Relaxed structures from a DFT study of one HF molecule in organosilicate glass (SiCOH) with CH2 as a quarter of its bridges (modelled as Si32C16O48H32)

They can include metastable forms, forms that only their symmetry keeps from distorting, and reference structures, such as a clean host or a free molecule. Many lattices were held, and may come from another functional. Learned potentials proposed many of the starting structures, and made any amorphous part.

A cell of the film with one added HF (16 C, 1 F, 33 H, 48 O and 32 Si atoms), relaxed in r2SCAN+rVV10:
130
Lattice="12.08 0.0068 0.0927 0.0092 11.5785 -0.2185 0.0942 -0.2168 11.8765" pbc="T T T"
O 8.798 7.129 0.021
O 8.523 0.608 0.2
H 10.266 3.934 0.338
O 2.397 2.028 0.39
C 6.627 5.42 0.442
H 1.257 9.523 0.395
Si 8.482 5.628 0.644
H 3.847 6.671 0.732
O 11.192 7.977 0.727
Si 3.248 0.803 1.031
Si 1.519 3.258 0.991
O 4.723 1.307 1.416
C 1.442 9.3 1.444
H 2.473 8.938 1.529
Si 11.397 1.441 1.676
O 7.137 2.216 1.721
Si 8.263 1.025 1.755
C 4.002 6.448 1.798
O 1.078 6.512 1.819
Si 0.255 7.937 1.818
O 0.322 2.675 1.909
O 2.417 4.198 1.907
H 6.858 10.669 1.927
Si 5.534 5.379 1.956
O 11.967 0.04 2.261
O 5.154 3.816 2.277
H 4.23 7.405 2.286
O 2.526 0.261 2.377
Si 5.642 2.281 2.365
Si 2.406 5.737 2.392
C 9.091 5.772 2.415
H 9.657 6.712 2.42
Si 1.256 10.85 2.4
C 9.788 1.78 2.471
H 9.622 2.864 2.474
C 7.599 11.193 2.554
H 9.827 4.994 2.657
H 8.393 10.462 2.763
O 6.352 5.975 3.25
H 9.892 1.486 3.525
H 10.686 8.839 3.525
C 11.59 8.221 3.592
Si 7.878 5.84 3.813
O 2.293 5.608 4.01
O 1.149 10.535 3.991
C 5.671 1.628 4.099
H 11.301 7.268 4.056
H 4.798 10.202 4.159
Si 6.712 0.096 4.353
H 4.649 1.439 4.455
O 8.035 4.398 4.606
O 2.123 8.168 4.571
H 7.907 8.17 4.643
Si 0.736 9.079 4.613
H 6.236 9.302 4.594
H 6.07 2.434 4.73
C 5.706 10.244 4.785
C 8.16 7.191 5.061
Si 2.232 6.67 5.204
H 9.249 7.248 5.234
F 9.543 10.006 5.174
H 8.967 10.781 5.192
O 7.957 0.384 5.475
O 0.917 6.45 6.134
O 3.543 6.498 6.117
H 0.536 1.809 6.25
Si 8.342 4.142 6.171
H 0.813 3.547 6.432
O 9.951 4.005 6.414
C 0.223 9.221 6.376
H 11.309 9.683 6.528
Si 5.07 10.229 6.515
O 7.646 2.739 6.614
Si 8.327 1.285 6.794
Si 7.487 6.917 6.777
O 4.061 8.982 6.783
O 9.933 1.465 6.944
C 0.418 2.656 6.939
H 0.942 9.879 6.885
O 4.251 0.04 6.994
O 5.896 7.143 6.96
O 7.71 5.318 7.055
Si 4.345 7.429 7.16
Si 0.281 7.554 7.168
Si 10.696 2.877 7.341
O 10.909 6.977 7.631
H 8.619 8.905 7.616
O 6.219 10.142 7.689
O 7.816 0.591 8.133
C 8.329 7.946 8.064
O 2.882 1.815 8.278
Si 3.843 0.543 8.494
Si 1.387 2.406 8.491
O 1.237 7.65 8.47
O 3.825 7.123 8.673
Si 9.776 7.112 8.785
H 7.595 8.162 8.847
Si 6.774 11.256 8.752
O 10.368 3.235 8.911
H 10.579 10.382 9.006
O 3.013 10.906 8.967
O 1.639 3.88 9.124
H 9.943 0.442 9.22
O 9.296 5.635 9.263
H 5.757 1.836 9.361
C 5.384 0.812 9.497
O 0.571 1.414 9.489
Si 2.448 7.401 9.495
C 10.367 11.242 9.655
O 7.619 10.524 9.936
Si 10.208 4.49 9.955
O 10.472 7.896 10.042
O 11.657 5.233 10.13
Si 1.108 4.815 10.321
O 2.067 6.127 10.435
O 2.65 8.729 10.405
Si 2.496 10.343 10.384
Si 11.915 0.359 10.567
H 5.156 0.696 10.562
O 0.938 10.754 10.59
Si 8.993 10.783 10.817
H 8.844 3.174 11.511
C 9.511 4.043 11.599
Si 10.037 8.008 11.603
O 3.407 10.981 11.578
O 1.066 3.937 11.661
H 6.517 4.294 11.736
H 6.412 6.044 11.682
O 9.386 9.495 11.748
O 11.495 1.131 11.93

A cell of the film with one added HF (16 C, 1 F, 33 H, 48 O and 32 Si atoms), relaxed in r2SCAN+rVV10:
130
Lattice="12.08 0.0068 0.0927 0.0092 11.5785 -0.2185 0.0942 -0.2168 11.8765" pbc="T T T"
H 6.501 4.374 -0.027
O 8.721 7.192 0.054
O 8.526 0.623 0.187
O 2.375 2.039 0.373
H 10.35 4.034 0.358
H 1.187 9.567 0.38
C 6.647 5.348 0.458
H 7.399 8.061 0.614
Si 8.488 5.63 0.661
H 3.879 6.67 0.73
O 11.17 7.938 0.724
Si 3.237 0.818 1.015
Si 1.507 3.273 0.979
F 6.63 8.4 1.069
O 4.705 1.329 1.4
C 1.407 9.322 1.417
H 2.444 8.968 1.46
Si 8.256 1.028 1.749
Si 11.386 1.464 1.679
O 7.124 2.214 1.709
O 1.084 6.531 1.829
C 4.019 6.452 1.8
Si 0.249 7.943 1.807
O 0.316 2.696 1.909
O 2.417 4.216 1.88
H 6.907 10.627 1.919
Si 5.542 5.372 1.973
O 11.949 0.063 2.277
O 5.149 3.814 2.306
H 4.266 7.411 2.273
O 2.51 0.273 2.359
Si 5.635 2.274 2.371
H 9.602 2.893 2.439
Si 2.419 5.748 2.385
C 9.101 5.814 2.423
H 9.643 6.767 2.42
Si 1.244 10.867 2.391
C 9.774 1.81 2.457
C 7.625 11.186 2.539
H 9.854 5.054 2.67
H 8.442 10.482 2.752
O 6.36 5.956 3.272
H 9.866 1.535 3.518
H 10.676 8.888 3.474
C 11.567 8.251 3.575
Si 7.886 5.855 3.825
O 2.291 5.606 4.003
H 11.248 7.308 4.039
O 1.148 10.54 3.983
C 5.672 1.591 4.088
H 4.804 10.21 4.134
Si 6.751 0.072 4.349
H 4.651 1.377 4.434
O 8.084 4.416 4.607
O 2.098 8.163 4.569
Si 0.727 9.086 4.6
H 6.216 9.272 4.554
H 6.048 2.394 4.737
H 7.891 8.188 4.657
C 5.713 10.226 4.76
C 8.16 7.212 5.077
Si 2.209 6.662 5.199
H 9.248 7.259 5.258
O 7.954 0.367 5.464
O 0.878 6.448 6.111
O 3.506 6.495 6.129
Si 8.365 4.131 6.173
H 0.555 1.828 6.255
H 0.804 3.566 6.45
O 9.973 4.008 6.435
C 0.163 9.217 6.352
H 11.23 9.644 6.49
Si 5.086 10.22 6.489
O 7.681 2.726 6.604
Si 8.345 1.249 6.754
Si 7.469 6.903 6.785
O 4.069 8.977 6.767
O 9.954 1.449 6.93
H 0.835 9.906 6.884
O 4.259 0.027 6.977
C 0.426 2.666 6.952
O 7.719 5.31 7.049
O 5.875 7.107 6.951
Si 4.33 7.426 7.155
Si 0.253 7.547 7.154
Si 10.699 2.858 7.349
O 10.879 6.98 7.625
H 8.559 8.902 7.676
O 6.232 10.131 7.669
O 7.838 0.584 8.12
C 8.293 7.924 8.092
O 2.895 1.806 8.262
O 1.226 7.652 8.442
Si 3.854 0.531 8.476
Si 1.41 2.41 8.493
O 3.813 7.135 8.671
Si 6.789 11.252 8.726
Si 9.752 7.091 8.786
O 10.351 3.206 8.923
H 7.556 8.108 8.882
O 3.005 10.904 8.949
H 10.597 10.388 9.013
O 1.688 3.876 9.136
H 9.947 0.442 9.199
H 5.762 1.824 9.347
O 9.282 5.615 9.272
C 5.394 0.797 9.479
O 0.585 1.433 9.499
Si 2.432 7.413 9.482
C 10.373 11.256 9.648
Si 10.219 4.478 9.945
O 7.631 10.52 9.918
O 10.458 7.861 10.047
O 11.67 5.225 10.064
Si 1.114 4.818 10.306
O 2.049 6.144 10.428
O 2.621 8.74 10.393
Si 2.489 10.355 10.371
H 5.169 0.672 10.544
Si 11.916 0.379 10.567
O 0.931 10.766 10.583
Si 8.993 10.802 10.804
H 8.934 3.19 11.588
C 9.571 4.085 11.625
H 6.388 5.885 11.619
Si 10.034 8.02 11.6
O 3.397 10.995 11.561
O 1.035 3.958 11.657
O 9.4 9.508 11.734
O 11.494 1.145 11.933

A cell of the film with one added HF (16 C, 1 F, 33 H, 48 O and 32 Si atoms), relaxed in r2SCAN+rVV10:
130
Lattice="12.08 0.0068 0.0927 0.0092 11.5785 -0.2185 0.0942 -0.2168 11.8765" pbc="T T T"
O 8.789 7.133 -0.005
O 8.53 0.614 0.19
H 10.241 3.938 0.349
O 2.389 2.032 0.388
H 1.249 9.529 0.394
C 6.606 5.438 0.452
Si 8.464 5.64 0.637
O 11.189 7.968 0.724
H 3.843 6.677 0.761
Si 3.252 0.813 1.029
Si 1.514 3.26 0.998
O 4.722 1.327 1.408
C 1.441 9.298 1.44
H 2.471 8.932 1.514
Si 11.399 1.438 1.685
O 7.141 2.214 1.72
Si 8.266 1.021 1.75
C 3.994 6.449 1.828
O 1.074 6.515 1.837
Si 0.251 7.936 1.816
O 0.323 2.67 1.915
O 2.419 4.198 1.909
H 6.862 10.659 1.905
Si 5.529 5.383 1.98
O 11.973 0.036 2.269
O 5.168 3.818 2.303
H 4.219 7.404 2.321
O 2.532 0.26 2.373
Si 5.65 2.278 2.373
Si 2.396 5.731 2.411
C 9.077 5.803 2.397
H 9.628 6.751 2.4
Si 1.266 10.848 2.399
C 9.789 1.772 2.476
H 9.632 2.857 2.493
C 7.605 11.178 2.532
H 9.832 5.049 2.647
H 8.405 10.449 2.727
O 6.352 5.981 3.273
H 9.886 1.463 3.527
H 10.677 8.876 3.486
C 11.57 8.241 3.583
Si 7.888 5.855 3.808
O 2.292 5.594 4.028
H 11.265 7.285 4.032
O 1.16 10.529 3.992
C 5.674 1.594 4.092
H 4.801 10.203 4.15
Si 6.746 0.071 4.352
H 4.65 1.382 4.428
F 11.291 4.971 4.408
O 8.068 4.412 4.605
O 2.101 8.152 4.581
Si 0.728 9.074 4.604
H 6.22 9.272 4.578
H 6.048 2.393 4.747
H 7.914 8.184 4.66
C 5.713 10.226 4.772
C 8.172 7.202 5.074
H 10.863 4.626 5.192
Si 2.23 6.655 5.217
H 9.262 7.238 5.246
O 7.959 0.369 5.456
O 3.563 6.495 6.101
H 0.566 1.837 6.249
Si 8.343 4.13 6.166
O 0.945 6.45 6.189
O 9.982 3.996 6.396
C 0.163 9.217 6.356
H 0.816 3.573 6.46
H 11.225 9.63 6.488
Si 5.085 10.222 6.503
O 7.693 2.722 6.617
Si 8.352 1.239 6.752
Si 7.489 6.911 6.79
O 4.077 8.975 6.783
O 9.962 1.447 6.919
H 0.826 9.919 6.88
O 4.26 0.03 6.985
C 0.432 2.669 6.953
O 5.899 7.117 6.986
O 7.736 5.311 7.055
Si 4.345 7.421 7.16
Si 0.273 7.561 7.181
Si 10.708 2.844 7.354
O 10.904 6.963 7.63
H 8.6 8.908 7.652
O 6.235 10.137 7.677
O 7.854 0.576 8.118
C 8.327 7.937 8.081
O 2.893 1.807 8.277
Si 3.861 0.536 8.486
Si 1.406 2.407 8.503
O 1.212 7.712 8.49
O 3.796 7.115 8.662
Si 6.798 11.255 8.732
Si 9.777 7.102 8.793
O 10.333 3.22 8.903
H 7.592 8.137 8.869
H 10.602 10.368 9.02
O 3.028 10.904 8.965
O 1.665 3.876 9.143
H 9.959 0.426 9.205
H 5.777 1.837 9.328
O 9.291 5.627 9.262
C 5.407 0.813 9.476
O 0.575 1.423 9.496
Si 2.432 7.417 9.497
C 10.382 11.237 9.653
O 7.633 10.522 9.925
Si 10.193 4.476 9.957
O 10.484 7.889 10.038
O 11.65 5.203 10.112
Si 1.103 4.813 10.327
O 2.036 6.143 10.431
O 2.667 8.734 10.414
Si 2.511 10.348 10.385
H 5.189 0.706 10.544
Si 11.925 0.359 10.573
O 0.952 10.758 10.588
Si 9.001 10.786 10.812
H 8.82 3.176 11.519
C 9.49 4.043 11.601
Si 10.037 8.006 11.598
O 3.419 10.991 11.575
O 1.057 3.947 11.673
H 6.485 4.319 11.74
H 6.384 6.071 11.707
O 9.396 9.496 11.74
O 11.499 1.124 11.937

A cell of the film with one added HF (16 C, 1 F, 33 H, 48 O and 32 Si atoms), relaxed in r2SCAN+rVV10:
130
Lattice="12.08 0.0068 0.0927 0.0092 11.5785 -0.2185 0.0942 -0.2168 11.8765" pbc="T T T"
O 11.391 1.379 0.062
O 8.825 7.12 0.057
O 8.538 0.607 0.212
O 2.375 2.018 0.393
H 10.268 3.929 0.374
H 1.364 9.467 0.423
H 4.425 10.048 0.406
C 6.632 5.442 0.488
Si 8.489 5.625 0.683
O 11.223 7.99 0.728
H 3.861 6.649 0.77
Si 1.513 3.259 1.01
F 4.988 9.507 0.95
Si 3.249 0.828 1.06
O 4.72 1.339 1.419
C 1.483 9.279 1.487
H 2.505 8.915 1.648
Si 11.393 1.44 1.688
O 7.147 2.197 1.742
Si 8.267 0.998 1.775
C 4.003 6.435 1.841
O 1.074 6.498 1.848
Si 0.269 7.932 1.83
O 0.319 2.674 1.929
O 2.422 4.183 1.934
H 6.866 10.629 1.934
Si 5.544 5.382 2.006
O 11.982 0.03 2.237
O 5.185 3.815 2.33
H 4.232 7.403 2.304
O 2.53 0.264 2.393
Si 5.66 2.273 2.399
Si 2.408 5.725 2.421
Si 1.263 10.847 2.408
C 9.791 1.755 2.498
H 9.617 2.838 2.515
C 9.102 5.772 2.455
H 9.666 6.713 2.453
C 7.609 11.157 2.554
H 9.837 4.995 2.7
H 8.413 10.435 2.754
O 6.362 5.988 3.296
H 9.896 1.446 3.548
H 10.671 8.865 3.479
C 11.569 8.24 3.591
Si 7.888 5.841 3.854
O 2.269 5.603 4.039
O 1.129 10.544 4.002
C 5.673 1.575 4.109
H 11.256 7.295 4.055
H 4.829 10.169 4.157
Si 6.754 0.055 4.371
H 4.648 1.354 4.437
O 8.041 4.399 4.642
O 2.089 8.17 4.597
Si 0.714 9.087 4.62
H 6.244 9.263 4.63
H 7.934 8.173 4.697
H 6.038 2.37 4.774
C 5.723 10.213 4.803
C 8.179 7.189 5.114
Si 2.204 6.67 5.227
H 9.266 7.214 5.304
O 7.968 0.364 5.471
O 3.512 6.504 6.141
Si 8.335 4.122 6.207
O 0.884 6.458 6.153
H 0.548 1.849 6.261
C 0.139 9.224 6.368
H 0.799 3.586 6.468
O 9.946 4.013 6.46
H 11.2 9.637 6.497
Si 5.075 10.225 6.524
O 7.667 2.708 6.64
Si 8.352 1.238 6.769
Si 7.466 6.896 6.817
O 4.049 8.989 6.802
O 9.959 1.455 6.943
H 0.798 9.925 6.898
O 4.255 0.039 7.002
C 0.419 2.682 6.963
O 5.874 7.135 6.967
O 7.681 5.297 7.085
Si 4.326 7.435 7.175
Si 0.245 7.561 7.182
Si 10.691 2.87 7.368
O 10.881 6.974 7.654
H 8.552 8.894 7.705
O 6.21 10.132 7.713
O 7.859 0.551 8.128
C 8.293 7.915 8.123
O 2.893 1.833 8.282
Si 3.865 0.567 8.495
Si 1.398 2.421 8.506
O 1.222 7.695 8.467
O 3.804 7.131 8.688
Si 9.757 7.09 8.82
Si 6.796 11.254 8.751
O 10.357 3.208 8.945
H 7.558 8.096 8.917
O 3.027 10.947 8.997
H 10.62 10.348 9.059
H 9.962 0.398 9.204
O 1.654 3.889 9.155
H 5.799 1.852 9.318
O 9.284 5.611 9.292
C 5.416 0.836 9.483
O 0.583 1.423 9.502
Si 2.427 7.421 9.499
C 10.385 11.228 9.672
O 7.627 10.524 9.949
Si 10.195 4.465 9.985
O 11.644 5.214 10.147
O 10.474 7.88 10.059
Si 1.099 4.823 10.341
O 2.029 6.158 10.444
O 2.644 8.755 10.408
Si 2.494 10.367 10.392
Si 11.916 0.382 10.586
H 5.199 0.754 10.554
O 0.956 10.795 10.641
Si 8.999 10.78 10.831
H 8.841 3.163 11.565
C 9.508 4.033 11.639
Si 10.049 8.005 11.623
O 3.441 10.963 11.613
O 1.073 3.955 11.688
H 6.506 4.338 11.757
H 6.424 6.093 11.761
O 9.398 9.491 11.759

A cell of the film with one added HF (16 C, 1 F, 33 H, 48 O and 32 Si atoms), relaxed in r2SCAN+rVV10:
130
Lattice="12.08 0.0068 0.0927 0.0092 11.5785 -0.2185 0.0942 -0.2168 11.8765" pbc="T T T"
O 8.805 7.117 0.012
O 11.397 1.343 0.064
O 8.531 0.597 0.21
H 10.286 3.935 0.341
O 2.386 2.019 0.397
C 6.638 5.408 0.442
H 1.21 9.564 0.398
Si 8.49 5.619 0.645
H 3.827 6.538 0.662
O 11.196 7.968 0.721
Si 3.255 0.797 1.03
Si 1.518 3.254 0.994
O 4.725 1.322 1.398
C 1.435 9.313 1.433
H 2.475 8.969 1.472
Si 11.396 1.446 1.686
O 7.143 2.204 1.722
C 3.997 6.412 1.744
Si 8.272 1.018 1.766
O 1.079 6.517 1.833
Si 0.262 7.943 1.808
F 4.834 9.587 1.826
O 0.313 2.687 1.91
O 2.41 4.189 1.92
Si 5.537 5.374 1.95
H 6.933 10.629 1.917
H 4.222 7.415 2.122
O 11.976 0.053 2.281
O 5.173 3.814 2.293
O 2.539 0.262 2.384
Si 5.648 2.272 2.364
Si 2.413 5.734 2.385
C 9.093 5.791 2.419
H 9.649 6.736 2.409
Si 1.268 10.857 2.403
C 9.79 1.787 2.478
H 9.621 2.87 2.467
C 7.633 11.177 2.565
H 9.834 5.023 2.677
H 5.044 9.682 2.737
H 8.454 10.483 2.794
O 6.346 6.002 3.24
H 9.889 1.503 3.536
H 10.692 8.887 3.477
C 11.582 8.248 3.579
Si 7.869 5.86 3.809
O 2.316 5.622 4.006
H 11.26 7.306 4.041
O 1.162 10.541 3.998
C 5.677 1.608 4.09
H 4.644 10.369 4.274
Si 6.736 0.082 4.36
H 4.656 1.423 4.45
H 6.029 9.263 4.505
O 8.033 4.42 4.6
O 2.117 8.178 4.587
Si 0.735 9.086 4.609
H 6.078 2.413 4.721
H 7.841 8.192 4.66
C 5.634 10.258 4.757
C 8.139 7.219 5.068
Si 2.224 6.671 5.205
H 9.229 7.292 5.228
O 7.914 0.336 5.502
O 0.889 6.448 6.107
O 3.518 6.499 6.139
Si 8.348 4.127 6.159
H 0.538 1.79 6.253
H 0.806 3.529 6.425
O 9.959 3.992 6.401
C 0.155 9.212 6.357
H 11.217 9.625 6.484
Si 5.077 10.229 6.525
O 7.663 2.721 6.589
Si 8.327 1.248 6.769
Si 7.477 6.902 6.789
O 4.077 8.976 6.79
O 9.937 1.443 6.924
C 0.415 2.64 6.938
H 0.812 9.907 6.899
O 4.255 0.035 7.001
O 7.722 5.307 7.047
O 5.884 7.113 6.968
Si 4.338 7.42 7.175
Si 0.257 7.54 7.154
Si 10.688 2.854 7.331
O 10.892 6.957 7.628
H 8.584 8.899 7.664
O 6.244 10.147 7.673
O 7.829 0.61 8.15
C 8.313 7.924 8.086
O 2.881 1.81 8.282
O 1.238 7.653 8.435
Si 3.842 0.538 8.502
Si 1.386 2.402 8.492
O 3.819 7.125 8.687
Si 6.787 11.263 8.749
Si 9.767 7.089 8.793
O 10.351 3.214 8.902
H 7.579 8.118 8.877
H 10.584 10.381 9.014
O 3.001 10.899 8.959
O 1.641 3.879 9.118
H 9.934 0.437 9.218
O 9.285 5.615 9.27
H 5.751 1.825 9.381
C 5.383 0.797 9.504
O 0.568 1.422 9.5
Si 2.43 7.405 9.488
C 10.364 11.244 9.657
O 7.623 10.52 9.934
Si 10.198 4.464 9.952
O 10.479 7.879 10.036
O 11.646 5.209 10.121
Si 1.1 4.808 10.316
O 2.037 6.134 10.425
O 2.621 8.73 10.399
Si 2.485 10.345 10.381
Si 11.909 0.364 10.572
H 5.159 0.664 10.568
O 0.926 10.754 10.586
Si 8.993 10.778 10.819
H 8.857 3.154 11.544
C 9.52 4.028 11.609
Si 10.041 7.998 11.597
O 3.396 10.987 11.565
O 1.075 3.94 11.662
H 6.529 4.281 11.739
H 6.424 6.033 11.682
O 9.392 9.484 11.739

A cell of the film with one added HF (16 C, 1 F, 33 H, 48 O and 32 Si atoms), relaxed in r2SCAN+rVV10:
130
Lattice="12.08 0.0068 0.0927 0.0092 11.5785 -0.2185 0.0942 -0.2168 11.8765" pbc="T T T"
O 8.769 7.144 0.065
O 8.563 0.664 0.179
O 2.407 2.066 0.32
H 1.167 9.603 0.327
H 10.356 4.024 0.352
C 6.651 5.347 0.473
Si 8.497 5.621 0.669
H 3.899 6.596 0.698
O 11.18 7.978 0.684
Si 1.531 3.289 0.932
Si 3.259 0.841 0.974
O 4.731 1.349 1.353
H 2.458 9.006 1.374
C 1.419 9.349 1.356
Si 11.403 1.479 1.628
Si 8.283 1.034 1.746
O 7.143 2.212 1.749
Si 0.263 7.971 1.746
O 0.33 2.716 1.849
C 4.035 6.427 1.778
O 1.104 6.559 1.76
O 2.424 4.22 1.865
H 6.868 10.671 1.88
Si 5.551 5.341 1.988
O 11.965 0.075 2.217
H 4.274 7.408 2.209
O 2.509 0.32 2.312
Si 2.415 5.759 2.341
Si 1.265 10.889 2.335
C 9.805 1.81 2.442
Si 5.643 2.244 2.385
H 9.619 2.89 2.435
O 5.167 3.791 2.362
C 9.105 5.725 2.444
H 9.665 6.669 2.472
C 7.636 11.166 2.497
H 9.847 4.946 2.664
H 8.432 10.426 2.657
O 6.371 5.961 3.27
F 3.899 9.402 3.295
H 10.657 8.87 3.397
H 9.919 1.526 3.497
C 11.564 8.26 3.518
Si 7.887 5.774 3.84
H 3.249 8.953 3.852
O 1.137 10.559 3.932
O 2.229 5.645 3.958
H 11.26 7.309 3.976
C 5.604 1.454 4.06
H 4.595 1.058 4.242
Si 6.852 0.074 4.346
H 5.738 9.487 4.324
H 7.958 8.091 4.602
O 2.068 8.206 4.555
Si 0.666 9.132 4.558
O 7.994 4.338 4.651
H 5.771 2.224 4.827
C 6.214 10.158 5.048
C 8.205 7.135 5.072
Si 2.161 6.674 5.17
O 8.127 0.598 5.279
H 9.291 7.154 5.264
H 7.133 9.662 5.387
O 0.825 6.503 6.069
O 3.467 6.506 6.075
H 0.519 1.88 6.193
Si 8.299 4.106 6.226
C 0.109 9.265 6.309
H 0.779 3.614 6.407
O 9.917 4.01 6.448
H 11.17 9.676 6.444
Si 5.144 10.214 6.543
O 4.056 8.996 6.595
Si 8.367 1.25 6.73
O 7.651 2.713 6.751
Si 7.454 6.893 6.761
O 5.858 7.133 6.841
H 0.769 9.969 6.833
O 4.329 0.046 6.931
C 0.409 2.708 6.905
O 9.956 1.461 7.013
O 7.657 5.303 7.08
Si 4.319 7.462 7.06
Si 0.216 7.602 7.129
Si 10.692 2.89 7.361
O 10.853 7.032 7.62
H 8.5 8.912 7.675
O 7.785 0.342 7.913
O 6.03 10.035 7.923
C 8.247 7.923 8.078
O 2.897 1.833 8.173
Si 3.896 0.589 8.414
Si 1.412 2.432 8.43
O 1.224 7.715 8.386
O 3.815 7.205 8.583
Si 6.757 11.242 8.749
Si 9.721 7.12 8.784
O 10.39 3.244 8.937
H 7.501 8.088 8.865
O 3.066 10.962 8.912
H 10.595 10.374 9.012
O 1.677 3.899 9.081
H 9.948 0.426 9.171
H 5.836 1.922 9.166
O 9.287 5.632 9.262
C 5.441 0.924 9.404
O 0.591 1.443 9.429
Si 2.442 7.461 9.415
C 10.381 11.254 9.633
O 7.63 10.581 9.95
Si 10.234 4.514 9.955
O 10.408 7.911 10.034
O 11.682 5.273 10.067
Si 1.133 4.852 10.259
O 2.076 6.177 10.344
O 2.646 8.779 10.332
Si 2.526 10.396 10.318
Si 11.933 0.397 10.516
H 5.213 0.916 10.476
O 0.965 10.799 10.521
Si 9.01 10.822 10.813
O 3.426 11.018 11.523
H 8.955 3.179 11.553
O 1.093 3.996 11.613
C 9.579 4.081 11.618
Si 9.996 8.025 11.602
H 6.407 5.925 11.669
O 9.379 9.524 11.747
H 6.579 4.185 11.817
O 11.519 1.169 11.88

A cell of the film with one added HF (16 C, 1 F, 33 H, 48 O and 32 Si atoms), relaxed in r2SCAN+rVV10:
130
Lattice="12.08 0.0068 0.0927 0.0092 11.5785 -0.2185 0.0942 -0.2168 11.8765" pbc="T T T"
O 9.294 9.721 -0.109
O 8.761 7.13 0.056
O 8.542 0.629 0.221
H 10.25 3.936 0.368
H 1.149 9.555 0.362
O 2.296 2.001 0.482
C 6.611 5.403 0.495
Si 8.466 5.62 0.676
O 11.161 7.943 0.737
H 3.858 6.633 0.771
Si 3.271 0.829 1.004
Si 1.486 3.305 1.014
O 4.719 1.397 1.368
H 2.43 8.931 1.399
C 1.398 9.3 1.392
Si 11.39 1.5 1.677
Si 8.262 0.995 1.788
O 7.152 2.204 1.774
C 4.003 6.443 1.847
O 1.073 6.517 1.843
Si 0.237 7.931 1.808
O 0.224 2.81 1.894
O 2.418 4.201 1.937
H 6.831 10.637 1.928
Si 5.538 5.383 2.025
O 0.019 0.148 2.15
F 4.548 9.847 2.145
H 4.227 7.42 2.295
H 3.883 10.522 2.271
O 2.682 0.122 2.372
Si 5.653 2.274 2.406
O 5.188 3.821 2.386
Si 2.403 5.742 2.424
C 9.097 5.738 2.444
H 9.686 6.663 2.449
Si 1.292 10.837 2.375
C 9.794 1.713 2.532
C 7.594 11.142 2.54
H 9.607 2.787 2.652
H 9.814 4.938 2.667
H 8.392 10.406 2.716
O 6.371 6.009 3.296
H 9.926 1.315 3.548
H 10.675 8.896 3.471
C 11.565 8.258 3.577
Si 7.893 5.822 3.851
O 2.251 5.599 4.038
H 11.239 7.321 4.049
O 1.169 10.533 3.965
C 5.624 1.509 4.092
H 5.043 9.923 4.204
Si 6.768 0.034 4.373
H 4.597 1.227 4.363
O 8.012 4.378 4.644
O 2.091 8.163 4.576
Si 0.725 9.089 4.6
H 8.041 8.147 4.681
H 5.91 2.294 4.807
H 6.513 9.288 4.865
C 5.858 10.167 4.899
C 8.222 7.157 5.114
Si 2.192 6.668 5.223
H 9.303 7.125 5.332
O 8.008 0.423 5.415
O 0.862 6.473 6.139
O 3.495 6.497 6.141
H 0.516 1.835 6.246
Si 8.304 4.116 6.215
C 0.146 9.247 6.344
H 0.782 3.574 6.428
O 9.918 4.015 6.461
H 11.21 9.666 6.465
Si 5.085 10.22 6.556
O 7.641 2.707 6.672
Si 8.339 1.24 6.763
Si 7.459 6.897 6.801
O 4.026 8.996 6.763
C 0.401 2.68 6.938
O 5.867 7.158 6.911
H 0.807 9.946 6.875
O 4.283 0.054 6.981
O 9.94 1.46 6.97
O 7.65 5.297 7.084
Si 4.32 7.449 7.147
Si 0.241 7.587 7.167
Si 10.678 2.878 7.365
O 10.874 7.016 7.651
H 8.518 8.903 7.702
O 6.137 10.093 7.816
O 7.818 0.492 8.077
C 8.27 7.917 8.115
O 2.885 1.847 8.251
O 1.229 7.716 8.441
Si 3.859 0.581 8.469
Si 1.39 2.437 8.477
O 3.817 7.156 8.668
Si 9.742 7.107 8.811
Si 6.766 11.256 8.775
O 10.369 3.223 8.944
H 7.53 8.087 8.906
O 3.007 10.95 8.932
H 10.593 10.389 9.039
O 1.641 3.919 9.1
H 9.928 0.436 9.218
H 5.787 1.881 9.283
O 9.287 5.62 9.274
C 5.402 0.87 9.472
O 0.58 1.457 9.497
Si 2.436 7.451 9.474
C 10.368 11.259 9.669
Si 10.202 4.483 9.978
O 7.619 10.55 9.97
O 11.649 5.234 10.148
O 10.438 7.889 10.065
Si 1.113 4.848 10.303
Si 2.494 10.391 10.349
O 2.039 6.18 10.409
O 2.638 8.778 10.383
H 5.175 0.81 10.542
Si 11.911 0.402 10.568
O 0.939 10.798 10.581
Si 8.996 10.8 10.84
H 8.833 3.177 11.531
O 3.417 11.045 11.521
O 1.133 3.976 11.645
C 9.5 4.045 11.622
Si 10.002 8.003 11.625
H 6.388 6.02 11.73
H 6.497 4.269 11.804
O 11.484 1.171 11.933
